Relaxed crystal structures

Pt4AlSn3Te4 (P1), relaxed in r2SCAN+rVV10:
{"group": "P1", "cell": {"a": 6.461, "b": 6.488, "c": 6.449, "alpha": 89.78, "beta": 89.68, "gamma": 89.47}, "sites": [["Pt", "1a", 0.004, 0.246, 0.998], ["Pt", "1a", 0.9837, 0.7516, 0.5001], ["Pt", "1a", 0.5051, 0.7513, 0.9809], ["Pt", "1a", 0.503, 0.2296, 0.5001], ["Al", "1a", 0.6262, 0.8729, 0.6221], ["Sn", "1a", 0.3723, 0.1131, 0.1283], ["Sn", "1a", 0.1312, 0.1085, 0.6291], ["Sn", "1a", 0.8632, 0.8806, 0.1266], ["Te", "1a", 0.3812, 0.6277, 0.3759], ["Te", "1a", 0.6255, 0.366, 0.8696], ["Te", "1a", 0.8771, 0.3697, 0.3764], ["Te", "1a", 0.1241, 0.6271, 0.8727]]}

Pt12AlSn11Te12 (P1), relaxed in r2SCAN+rVV10:
{"group": "P1", "cell": {"a": 9.188, "b": 9.188, "c": 11.283, "alpha": 89.7, "beta": 90.17, "gamma": 120.15}, "sites": [["Pt", "1a", 0.921, 0.085, 0.083], ["Pt", "1a", 0.5875, 0.4178, 0.4163], ["Pt", "1a", 0.2541, 0.7509, 0.7483], ["Pt", "1a", 0.2359, 0.2442, 0.7474], ["Pt", "1a", 0.9134, 0.5857, 0.081], ["Pt", "1a", 0.5812, 0.9176, 0.4151], ["Pt", "1a", 0.7578, 0.765, 0.7488], ["Pt", "1a", 0.4195, 0.0879, 0.0834], ["Pt", "1a", 0.0847, 0.4197, 0.4172], ["Pt", "1a", 0.7566, 0.2439, 0.7461], ["Pt", "1a", 0.4159, 0.5817, 0.0782], ["Pt", "1a", 0.0834, 0.916, 0.4133], ["Al", "1a", 0.9167, 0.0843, 0.7126], ["Sn", "1a", 0.583, 0.4183, 0.0411], ["Sn", "1a", 0.2499, 0.751, 0.3792], ["Sn", "1a", 0.1647, 0.0774, 0.206], ["Sn", "1a", 0.8315, 0.4095, 0.5403], ["Sn", "1a", 0.5002, 0.7442, 0.8703], ["Sn", "1a", 0.8373, 0.6635, 0.2914], ["Sn", "1a", 0.5088, 0.9959, 0.6259], ["Sn", "1a", 0.1682, 0.3281, 0.9557], ["Sn", "1a", 0.2383, 0.4936, 0.627], ["Sn", "1a", 0.9112, 0.8351, 0.9569], ["Sn", "1a", 0.577, 0.1652, 0.2927], ["Te", "1a", 0.9167, 0.0846, 0.4679], ["Te", "1a", 0.5836, 0.4182, 0.7883], ["Te", "1a", 0.2498, 0.7518, 0.1253], ["Te", "1a", 0.0009, 0.7507, 0.623], ["Te", "1a", 0.6699, 0.0815, 0.955], ["Te", "1a", 0.335, 0.4157, 0.2893], ["Te", "1a", 0.335, 0.1645, 0.5421], ["Te", "1a", 0.001, 0.4988, 0.8732], ["Te", "1a", 0.6681, 0.8326, 0.2074], ["Te", "1a", 0.5808, 0.6675, 0.5433], ["Te", "1a", 0.2491, 0.0015, 0.8743], ["Te", "1a", 0.9154, 0.3347, 0.2088]]}

Pt12AlSn8Sb3Te12 (P1), relaxed in r2SCAN+rVV10:
{"group": "P1", "cell": {"a": 9.208, "b": 9.201, "c": 11.28, "alpha": 89.68, "beta": 90.26, "gamma": 120.02}, "sites": [["Pt", "1a", 0.921, 0.085, 0.083], ["Pt", "1a", 0.5891, 0.4184, 0.4147], ["Pt", "1a", 0.2572, 0.7514, 0.7482], ["Pt", "1a", 0.2348, 0.2473, 0.746], ["Pt", "1a", 0.9116, 0.5854, 0.0818], ["Pt", "1a", 0.5806, 0.9201, 0.4139], ["Pt", "1a", 0.7563, 0.7675, 0.7502], ["Pt", "1a", 0.4209, 0.0901, 0.0853], ["Pt", "1a", 0.0857, 0.4222, 0.4184], ["Pt", "1a", 0.7566, 0.2434, 0.7451], ["Pt", "1a", 0.4171, 0.584, 0.0752], ["Pt", "1a", 0.0828, 0.9171, 0.4126], ["Al", "1a", 0.9165, 0.0867, 0.712], ["Sn", "1a", 0.5833, 0.4202, 0.0388], ["Sn", "1a", 0.2487, 0.7534, 0.3766], ["Sn", "1a", 0.1651, 0.0796, 0.2057], ["Sn", "1a", 0.8337, 0.4144, 0.5425], ["Sb", "1a", 0.5059, 0.7529, 0.872], ["Sn", "1a", 0.8381, 0.6668, 0.2906], ["Sn", "1a", 0.5091, 1.0005, 0.6242], ["Sn", "1a", 0.1663, 0.3284, 0.9557], ["Sb", "1a", 0.243, 0.4973, 0.6251], ["Sn", "1a", 0.9162, 0.8373, 0.9577], ["Sb", "1a", 0.5814, 0.1689, 0.2926], ["Te", "1a", 0.9163, 0.0847, 0.4673], ["Te", "1a", 0.5828, 0.4184, 0.7869], ["Te", "1a", 0.2477, 0.7523, 0.123], ["Te", "1a", 0.0021, 0.7567, 0.6259], ["Te", "1a", 0.6724, 0.0872, 0.9558], ["Te", "1a", 0.3367, 0.4199, 0.2864], ["Te", "1a", 0.333, 0.1658, 0.54], ["Te", "1a", -0.0011, 0.4992, 0.8733], ["Te", "1a", 0.6673, 0.8333, 0.2059], ["Te", "1a", 0.5836, 0.6699, 0.5399], ["Te", "1a", 0.2549, 0.0074, 0.8725], ["Te", "1a", 0.9181, 0.3364, 0.2099]]}

CuPt3AlSn3Te4 (P1), relaxed in rev-vdW-DF2:
{"group": "P1", "cell": {"a": 6.5, "b": 6.517, "c": 6.506, "alpha": 89.75, "beta": 90.55, "gamma": 88.84}, "sites": [["Pt", "1a", 0.004, 0.246, 0.998], ["Pt", "1a", 0.979, 0.7541, 0.4997], ["Cu", "1a", 0.499, 0.7446, 0.9875], ["Pt", "1a", 0.5016, 0.2295, 0.5054], ["Al", "1a", 0.6311, 0.8778, 0.5973], ["Sn", "1a", 0.3752, 0.1177, 0.1326], ["Sn", "1a", 0.131, 0.1101, 0.6307], ["Sn", "1a", 0.8607, 0.8851, 0.122], ["Te", "1a", 0.3729, 0.6288, 0.3735], ["Te", "1a", 0.6264, 0.3722, 0.8707], ["Te", "1a", 0.8728, 0.3708, 0.3766], ["Te", "1a", 0.1256, 0.6273, 0.8716]]}

CuPt3Sn4Te4 (P1), relaxed in rev-vdW-DF2:
{"group": "P1", "cell": {"a": 6.552, "b": 6.573, "c": 6.556, "alpha": 90.15, "beta": 89.92, "gamma": 89.82}, "sites": [["Pt", "1a", 0.004, 0.246, 0.998], ["Pt", "1a", 0.9961, 0.7537, 0.4984], ["Cu", "1a", 0.5012, 0.7483, 0.9998], ["Pt", "1a", 0.497, 0.2452, 0.5015], ["Sn", "1a", 0.6304, 0.8798, 0.6306], ["Sn", "1a", 0.3725, 0.1223, 0.1325], ["Sn", "1a", 0.1292, 0.1182, 0.6287], ["Sn", "1a", 0.8726, 0.8832, 0.1279], ["Te", "1a", 0.3723, 0.6261, 0.3679], ["Te", "1a", 0.6286, 0.3774, 0.8735], ["Te", "1a", 0.8742, 0.3723, 0.3744], ["Te", "1a", 0.1317, 0.625, 0.8715]]}

CuPt7Sn8Te8 (P1), relaxed in r2SCAN+rVV10:
{"group": "P1", "cell": {"a": 9.216, "b": 9.202, "c": 9.233, "alpha": 60.06, "beta": 59.88, "gamma": 60.06}, "sites": [["Pt", "1a", 0.12, 0.878, 0.126], ["Pt", "1a", 0.6187, 0.3799, 0.6245], ["Pt", "1a", 0.6278, 0.8712, 0.1256], ["Pt", "1a", 0.1289, 0.369, 0.6247], ["Cu", "1a", 0.1225, 0.8769, 0.6242], ["Pt", "1a", 0.6244, 0.3746, 0.1294], ["Pt", "1a", 0.1245, 0.3749, 0.1203], ["Pt", "1a", 0.6241, 0.8762, 0.6206], ["Sn", "1a", 0.4402, 0.1886, 0.4387], ["Sn", "1a", 0.9394, 0.6895, 0.9416], ["Sn", "1a", 0.9379, 0.1902, 0.1824], ["Sn", "1a", 0.4397, 0.6923, 0.6798], ["Sn", "1a", 0.309, 0.3186, 0.8089], ["Sn", "1a", 0.8089, 0.8201, 0.3094], ["Sn", "1a", 0.07, 0.0574, 0.8137], ["Sn", "1a", 0.5664, 0.561, 0.3121], ["Te", "1a", 0.3114, 0.0577, 0.3157], ["Te", "1a", 0.8147, 0.5608, 0.8124], ["Te", "1a", 0.3102, 0.5643, 0.0613], ["Te", "1a", 0.8116, 0.0632, 0.564], ["Te", "1a", 0.9355, 0.4397, 0.4345], ["Te", "1a", 0.4359, 0.9391, 0.9359], ["Te", "1a", 0.6877, 0.1873, 0.9379], ["Te", "1a", 0.1845, 0.6882, 0.442]]}

ZnPt11Sn12Te12 (P1), relaxed in r2SCAN+rVV10:
{"group": "P1", "cell": {"a": 9.257, "b": 9.249, "c": 11.328, "alpha": 89.79, "beta": 90.16, "gamma": 120.22}, "sites": [["Pt", "1a", 0.921, 0.085, 0.083], ["Pt", "1a", 0.5864, 0.4156, 0.4141], ["Pt", "1a", 0.2531, 0.7499, 0.7479], ["Pt", "1a", 0.2474, 0.2523, 0.7488], ["Pt", "1a", 0.9118, 0.583, 0.0826], ["Pt", "1a", 0.5774, 0.9171, 0.4143], ["Zn", "1a", 0.7509, 0.7511, 0.7476], ["Pt", "1a", 0.417, 0.0865, 0.0843], ["Pt", "1a", 0.0844, 0.4195, 0.4191], ["Pt", "1a", 0.7473, 0.2476, 0.7452], ["Pt", "1a", 0.4135, 0.5796, 0.0813], ["Pt", "1a", 0.082, 0.9135, 0.4108], ["Sn", "1a", 0.9216, 0.0958, 0.7108], ["Sn", "1a", 0.5814, 0.4171, 0.0445], ["Sn", "1a", 0.2476, 0.7492, 0.3785], ["Sn", "1a", 0.1652, 0.0781, 0.2057], ["Sn", "1a", 0.8305, 0.4109, 0.5383], ["Sn", "1a", 0.4888, 0.7411, 0.8771], ["Sn", "1a", 0.835, 0.6622, 0.2905], ["Sn", "1a", 0.5019, 0.9961, 0.6234], ["Sn", "1a", 0.1694, 0.3297, 0.9584], ["Sn", "1a", 0.2466, 0.5, 0.6259], ["Sn", "1a", 0.9143, 0.8351, 0.9667], ["Sn", "1a", 0.5769, 0.1645, 0.2917], ["Te", "1a", 0.9141, 0.0828, 0.4576], ["Te", "1a", 0.5808, 0.4151, 0.7899], ["Te", "1a", 0.2471, 0.7495, 0.1253], ["Te", "1a", 0.0047, 0.751, 0.6206], ["Te", "1a", 0.6672, 0.0827, 0.9564], ["Te", "1a", 0.3326, 0.4141, 0.2913], ["Te", "1a", 0.3335, 0.1649, 0.5391], ["Te", "1a", -0.0003, 0.4976, 0.8726], ["Te", "1a", 0.6665, 0.8317, 0.2068], ["Te", "1a", 0.5821, 0.6672, 0.5373], ["Te", "1a", 0.2482, 0.0002, 0.8739], ["Te", "1a", 0.9162, 0.334, 0.2095]]}

CuPt7Sn8Te8 (P1), relaxed in r2SCAN+rVV10:
{"group": "P1", "cell": {"a": 6.52, "b": 6.594, "c": 13.136, "alpha": 89.87, "beta": 89.84, "gamma": 90.09}, "sites": [["Cu", "1a", 0.9956, 0.1588, 0.3731], ["Pt", "1a", 0.5054, 0.8246, 0.8693], ["Pt", "1a", 0.0063, 0.6528, 0.1303], ["Pt", "1a", 0.4936, 0.3248, 0.6308], ["Pt", "1a", 0.0073, 0.8247, 0.63], ["Pt", "1a", 0.4918, 0.1548, 0.1315], ["Pt", "1a", 0.9921, 0.3244, 0.8691], ["Pt", "1a", 0.5107, 0.6553, 0.3701], ["Sn", "1a", 0.1243, 0.0198, 0.1871], ["Sn", "1a", 0.3736, 0.9545, 0.6877], ["Sn", "1a", 0.8767, 0.5285, 0.3133], ["Sn", "1a", 0.6252, 0.4549, 0.8122], ["Sn", "1a", 0.8728, 0.9551, 0.811], ["Sn", "1a", 0.6278, 0.0283, 0.3122], ["Sn", "1a", 0.125, 0.4541, 0.6867], ["Sn", "1a", 0.375, 0.5257, 0.1887], ["Te", "1a", 0.8652, 0.2874, 0.0685], ["Te", "1a", 0.6333, 0.6912, 0.5685], ["Te", "1a", 0.1391, 0.7974, 0.4312], ["Te", "1a", 0.3657, 0.19, 0.932], ["Te", "1a", 0.1308, 0.691, 0.9312], ["Te", "1a", 0.3639, 0.2909, 0.4327], ["Te", "1a", 0.8659, 0.1906, 0.5663], ["Te", "1a", 0.6316, 0.7881, 0.0678]]}

PtSnTe (Pbca), relaxed in r2SCAN+rVV10:
{"group": "Pbca", "cell": {"a": 6.517, "b": 6.584, "c": 13.151}, "sites": [["Pt", "8c", 0.0059, 0.1646, 0.1306], ["Sn", "8c", 0.1266, 0.5345, 0.188], ["Te", "8c", 0.1318, 0.2023, 0.9317]]}
